Relaxed structures: Ni4Au2Sn7

Films of Ni4Au2Sn7 with (100) faces were cut to different thicknesses. Each has the bulk's composition, and bare surfaces. Indices refer to the conventional cell of the ordered crystal (C2/m). The in-plane lattice was held at the bulk's, and all atoms relaxed.

Ni4Au2Sn7 (C2/m), relaxed in PBEsol:
{"group": "C2/m", "cell": {"a": 14.421, "b": 4.169, "c": 9.009, "beta": 114.13}, "sites": [["Au", "4i", 0.1692, 0.5, 0.1146], ["Ni", "4i", 0.0083, 0.5, 0.8378], ["Ni", "4i", 0.1647, 0, 0.6048], ["Sn", "2a", 0, 0, 0], ["Sn", "4i", 0.0054, 0, 0.6659], ["Sn", "4i", 0.1627, 0.5, 0.4262], ["Sn", "4i", 0.1866, 0.5, 0.8101]]}

Ni4Au2Sn7 (C2/m), relaxed in r2SCAN+rVV10:
{"group": "C2/m", "cell": {"a": 14.416, "b": 4.169, "c": 9.01, "beta": 114.07}, "sites": [["Au", "4i", 0.1698, 0.5, 0.1137], ["Ni", "4i", 0.0078, 0.5, 0.8371], ["Ni", "4i", 0.1644, 0, 0.6043], ["Sn", "2a", 0, 0, 0], ["Sn", "4i", 0.005, 0, 0.6658], ["Sn", "4i", 0.1629, 0.5, 0.4262], ["Sn", "4i", 0.1854, 0.5, 0.8081]]}

The (100) surface of Ni4Au2Sn7 (C2/m), 6.6 Å film, relaxed in r2SCAN:
13
Lattice="4.1909 0 0 0 9.0465 0 0 0 17.9123" pbc="T T F"
Sn 0 3.244 6.584
Sn 0 8.93 6.584
Au 0 6.087 6.813
Ni 2.095 1.564 6.886
Sn 2.095 0.067 8.956
Sn 2.095 3.06 8.956
Ni 0 4.546 8.956
Sn 2.095 6.087 8.956
Ni 0 7.628 8.956
Ni 2.095 1.564 11.026
Au 0 6.087 11.1
Sn 0 3.244 11.328
Sn 0 8.93 11.328

The (100) surface of Ni4Au2Sn7 (C2/m), 6.6 Å film, relaxed in PBEsol:
13
Lattice="4.1688 0 0 0 9.009 0 0 0 17.9123" pbc="T T F"
Sn 0 3.233 6.594
Sn 0 8.89 6.594
Au 0 6.062 6.84
Ni 2.084 1.557 6.88
Sn 2.084 0.075 8.956
Sn 2.084 3.039 8.956
Ni 0 4.515 8.956
Sn 2.084 6.062 8.956
Ni 0 7.608 8.956
Ni 2.084 1.557 11.032
Au 0 6.062 11.072
Sn 0 3.233 11.319
Sn 0 8.89 11.319

The (100) surface of Ni4Au2Sn7 (C2/m), 6.6 Å film, relaxed in r2SCAN+rVV10:
13
Lattice="4.1692 0 0 0 9.0085 0 0 0 17.9123" pbc="T T F"
Sn 0 3.235 6.584
Sn 0 8.888 6.584
Au 0 6.061 6.821
Ni 2.085 1.557 6.885
Sn 2.085 0.071 8.956
Sn 2.085 3.043 8.956
Ni 0 4.524 8.956
Sn 2.085 6.061 8.956
Ni 0 7.599 8.956
Ni 2.085 1.557 11.028
Au 0 6.061 11.092
Sn 0 3.235 11.328
Sn 0 8.888 11.328

The (100) surface of Ni4Au2Sn7 (C2/m), 13.2 Å film, relaxed in r2SCAN:
26
Lattice="4.1909 0 0 0 9.0465 0 0 0 24.4931" pbc="T T F"
Sn 0 8.917 6.535
Sn 0 3.281 6.564
Ni 2.095 1.569 6.78
Au 0 6.061 6.909
Sn 2.095 0.073 8.812
Sn 2.095 3.055 8.853
Ni 0 7.619 8.953
Ni 0 4.55 9.085
Sn 2.095 6.081 9.205
Ni 2.095 1.542 11.016
Sn 0 8.991 11.135
Sn 0 3.224 11.336
Au 0 6.102 11.265
Au 2.095 3.112 13.228
Sn 2.095 5.99 13.157
Sn 2.095 0.223 13.359
Ni 0 7.672 13.477
Sn 0 3.133 15.288
Ni 2.095 4.664 15.408
Ni 2.095 1.595 15.54
Sn 0 6.159 15.64
Sn 0 0.095 15.681
Au 2.095 3.153 17.584
Ni 0 7.645 17.713
Sn 2.095 5.933 17.929
Sn 2.095 0.297 17.958

The (100) surface of Ni4Au2Sn7 (C2/m), 13.2 Å film, relaxed in PBEsol:
26
Lattice="4.1688 0 0 0 9.009 0 0 0 24.4931" pbc="T T F"
Sn 0 3.264 6.589
Sn 0 8.88 6.556
Ni 2.084 1.566 6.795
Au 0 6.03 6.941
Sn 2.084 0.08 8.829
Sn 2.084 3.038 8.879
Ni 0 7.592 8.963
Ni 0 4.526 9.102
Sn 2.084 6.058 9.194
Ni 2.084 1.543 11.029
Sn 0 8.956 11.138
Au 0 6.09 11.251
Sn 0 3.229 11.363
Sn 2.084 5.947 13.13
Au 2.084 3.086 13.242
Sn 2.084 0.22 13.355
Ni 0 7.633 13.464
Sn 0 3.117 15.299
Ni 2.084 4.65 15.391
Ni 2.084 1.583 15.53
Sn 0 6.137 15.614
Sn 0 0.087 15.664
Au 2.084 3.146 17.552
Ni 0 7.61 17.698
Sn 2.084 0.296 17.937
Sn 2.084 5.911 17.905

The (100) surface of Ni4Au2Sn7 (C2/m), 13.2 Å film, relaxed in r2SCAN+rVV10:
26
Lattice="4.1692 0 0 0 9.0085 0 0 0 24.4931" pbc="T T F"
Sn 0 8.871 6.549
Sn 0 3.269 6.578
Ni 2.085 1.56 6.791
Au 0 6.034 6.929
Sn 2.085 0.074 8.825
Sn 2.085 3.038 8.865
Ni 0 7.588 8.967
Ni 0 4.527 9.097
Sn 2.085 6.054 9.216
Ni 2.085 1.537 11.023
Sn 0 8.953 11.14
Sn 0 3.213 11.344
Au 0 6.076 11.266
Sn 2.085 5.962 13.15
Au 2.085 3.1 13.227
Sn 2.085 0.222 13.354
Ni 0 7.638 13.47
Sn 0 3.121 15.277
Ni 2.085 4.648 15.396
Ni 2.085 1.588 15.526
Sn 0 6.137 15.628
Sn 0 0.093 15.668
Au 2.085 3.141 17.564
Ni 0 7.615 17.702
Sn 2.085 0.304 17.944
Sn 2.085 5.906 17.915

The (100) surface of Ni4Au2Sn7 (C2/m), 19.7 Å film, relaxed in r2SCAN:
39
Lattice="4.1909 0 0 0 9.0465 0 0 0 31.0739" pbc="T T F"
Sn 0 8.941 6.533
Sn 0 3.267 6.575
Ni 2.095 1.569 6.787
Au 0 6.063 6.881
Sn 2.095 0.074 8.819
Sn 2.095 3.059 8.857
Ni 0 7.622 8.93
Ni 0 4.552 9.06
Sn 2.095 6.081 9.179
Ni 2.095 1.567 11.029
Sn 0 9.017 11.107
Au 0 6.093 11.227
Sn 0 3.218 11.332
Sn 2.095 5.971 13.108
Au 2.095 3.105 13.28
Sn 2.095 0.252 13.368
Ni 0 7.694 13.376
Ni 2.095 4.644 15.431
Sn 0 3.127 15.537
Sn 0 6.178 15.478
Sn 0 0.076 15.596
Ni 2.095 1.611 15.642
Sn 2.095 6.003 17.706
Ni 0 7.606 17.698
Au 2.095 3.15 17.794
Sn 2.095 0.283 17.966
Sn 0 3.036 19.742
Au 0 0.161 19.847
Ni 2.095 4.687 20.045
Sn 0 6.284 19.967
Sn 2.095 0.173 21.895
Ni 0 1.702 22.014
Ni 0 7.679 22.144
Sn 2.095 3.196 22.217
Sn 2.095 6.18 22.255
Au 0 0.191 24.193
Ni 2.095 4.686 24.287
Sn 0 2.987 24.499
Sn 0 6.36 24.541

The (100) surface of Ni4Au2Sn7 (C2/m), 19.7 Å film, relaxed in PBEsol:
39
Lattice="4.1688 0 0 0 9.009 0 0 0 31.0739" pbc="T T F"
Sn 0 3.264 6.608
Sn 0 8.912 6.57
Ni 2.084 1.573 6.814
Au 0 6.041 6.926
Sn 2.084 0.092 8.851
Sn 2.084 3.052 8.894
Ni 0 7.606 8.953
Ni 0 4.537 9.092
Sn 2.084 6.068 9.182
Ni 2.084 1.575 11.056
Sn 0 8.989 11.126
Au 0 6.091 11.229
Sn 0 3.232 11.375
Sn 2.084 5.935 13.098
Au 2.084 3.084 13.301
Sn 2.084 0.253 13.382
Ni 0 7.663 13.379
Ni 2.084 4.622 15.428
Sn 0 3.114 15.537
Sn 0 6.156 15.47
Sn 0 0.073 15.604
Ni 2.084 1.606 15.646
Sn 2.084 5.975 17.692
Ni 0 7.574 17.695
Au 2.084 3.144 17.773
Sn 2.084 0.293 17.975
Sn 0 2.996 19.699
Au 0 0.138 19.845
Sn 0 6.248 19.948
Ni 2.084 4.653 20.018
Sn 2.084 0.16 21.892
Ni 0 1.692 21.982
Ni 0 7.632 22.121
Sn 2.084 3.177 22.18
Sn 2.084 6.137 22.223
Au 0 0.187 24.147
Ni 2.084 4.655 24.26
Sn 0 2.965 24.466
Sn 0 6.325 24.504

The (100) surface of Ni4Au2Sn7 (C2/m), 19.7 Å film, relaxed in r2SCAN+rVV10:
39
Lattice="4.1692 0 0 0 9.0085 0 0 0 31.0739" pbc="T T F"
Sn 0 3.259 6.605
Sn 0 8.898 6.562
Ni 2.085 1.563 6.814
Au 0 6.039 6.916
Sn 2.085 0.079 8.846
Sn 2.085 3.045 8.885
Ni 0 7.593 8.958
Ni 0 4.532 9.089
Sn 2.085 6.057 9.206
Ni 2.085 1.563 11.052
Sn 0 8.98 11.127
Au 0 6.069 11.244
Sn 0 3.21 11.358
Sn 2.085 5.943 13.116
Au 2.085 3.091 13.295
Sn 2.085 0.25 13.376
Ni 0 7.66 13.384
Ni 2.085 4.627 15.433
Sn 0 3.114 15.537
Sn 0 6.154 15.478
Sn 0 0.074 15.596
Ni 2.085 1.601 15.641
Sn 2.085 5.978 17.698
Ni 0 7.576 17.69
Au 2.085 3.138 17.779
Sn 2.085 0.285 17.958
Sn 0 3.018 19.716
Au 0 0.159 19.829
Sn 0 6.257 19.947
Ni 2.085 4.665 20.022
Sn 2.085 0.171 21.868
Ni 0 1.696 21.985
Ni 0 7.644 22.116
Sn 2.085 3.183 22.188
Sn 2.085 6.149 22.228
Au 0 0.189 24.158
Ni 2.085 4.665 24.26
Sn 0 2.969 24.469
Sn 0 6.338 24.512
